Relaxed crystal structures

NaCaPdH4 (I4mm), relaxed in r2SCAN:
{"group": "I4mm", "cell": {"a": 3.456, "c": 13.331}, "sites": [["Pd", "2a", 0, 0, 0], ["Ca", "2a", 0, 0, 0.6619], ["Na", "2a", 0, 0, 0.3717], ["H", "2a", 0, 0, 0.2059], ["H", "2a", 0, 0, 0.8455], ["H", "4b", 0, 0.5, 0.0229]]}

Ca2PdH4 (I4mm), relaxed in r2SCAN:
{"group": "I4mm", "cell": {"a": 3.667, "c": 13.119}, "sites": [["Pd", "2a", 0, 0, 0], ["Ca", "2a", 0, 0, 0.6527], ["Ca", "2a", 0, 0, 0.3855], ["H", "2a", 0, 0, 0.2118], ["H", "2a", 0, 0, 0.8542], ["H", "4b", 0, 0.5, 0.0204]]}

NaCaPd2H4 (P4/mmm), relaxed in r2SCAN:
{"group": "P4/mmm", "cell": {"a": 3.648, "c": 6.905}, "sites": [["Ca", "1c", 0.5, 0.5, 0], ["Na", "1d", 0.5, 0.5, 0.5], ["Pd", "2g", 0, 0, 0.2456], ["H", "4i", 0, 0.5, 0.2443]]}

KCaPd2H4 (P4/mmm), relaxed in r2SCAN:
{"group": "P4/mmm", "cell": {"a": 3.681, "c": 7.819}, "sites": [["Ca", "1c", 0.5, 0.5, 0], ["K", "1d", 0.5, 0.5, 0.5], ["Pd", "2g", 0, 0, 0.2077], ["H", "4i", 0, 0.5, 0.2116]]}

SrCaPd2H4 (P4/mmm), relaxed in r2SCAN:
{"group": "P4/mmm", "cell": {"a": 3.744, "c": 7.308}, "sites": [["Ca", "1c", 0.5, 0.5, 0], ["Sr", "1d", 0.5, 0.5, 0.5], ["Pd", "2g", 0, 0, 0.2289], ["H", "4i", 0, 0.5, 0.2317]]}

Ca2PdH4 (I4/mmm), relaxed in r2SCAN:
{"group": "I4/mmm", "cell": {"a": 3.754, "c": 12.229}, "sites": [["Pd", "2a", 0, 0, 0], ["Ca", "4e", 0, 0, 0.3549], ["H", "4c", 0, 0.5, 0], ["H", "4d", 0, 0.5, 0.25]]}

Ca2PdH4 (I4/mmm), relaxed in PBEsol:
{"group": "I4/mmm", "cell": {"a": 3.722, "c": 12.147}, "sites": [["Pd", "2a", 0, 0, 0], ["Ca", "4e", 0, 0, 0.3546], ["H", "4c", 0, 0.5, 0], ["H", "4d", 0, 0.5, 0.25]]}

Ca2PdH5 (I4mm), relaxed in r2SCAN:
{"group": "I4mm", "cell": {"a": 3.559, "c": 14.015}, "sites": [["Pd", "2a", 0, 0, 0], ["Ca", "2a", 0, 0, 0.3458], ["Ca", "2a", 0, 0, 0.6548], ["H", "4b", 0, 0.5, 0.9777], ["H", "4b", 0, 0.5, 0.2556], ["H", "2a", 0, 0, 0.1287]]}

CsCaPd2H4 (P4/mmm), relaxed in r2SCAN:
{"group": "P4/mmm", "cell": {"a": 3.721, "c": 8.44}, "sites": [["Ca", "1c", 0.5, 0.5, 0], ["Cs", "1d", 0.5, 0.5, 0.5], ["Pd", "2g", 0, 0, 0.1877], ["H", "4i", 0, 0.5, 0.1909]]}

SrCaPd2H4 (Pmma), relaxed in r2SCAN:
{"group": "Pmma", "cell": {"a": 5.36, "b": 7.321, "c": 5.319}, "sites": [["Pd", "4k", 0.25, 0.2423, 0.2469], ["Ca", "2e", 0.25, 0, 0.7538], ["Sr", "2f", 0.25, 0.5, 0.7532], ["H", "4g", 0, 0.237, 0], ["H", "2e", 0.25, 0, 0.2864], ["H", "2f", 0.25, 0.5, 0.2646]]}

SrCaPd2H4 (P4mm), relaxed in r2SCAN:
{"group": "P4mm", "cell": {"a": 3.681, "c": 7.792}, "sites": [["Pd", "1a", 0, 0, 0], ["Pd", "1a", 0, 0, 0.4635], ["Ca", "1b", 0.5, 0.5, 0.2313], ["Sr", "1b", 0.5, 0.5, 0.7257], ["H", "2c", 0.5, 0, -0.0123], ["H", "1a", 0, 0, 0.2451], ["H", "1a", 0, 0, 0.6814]]}
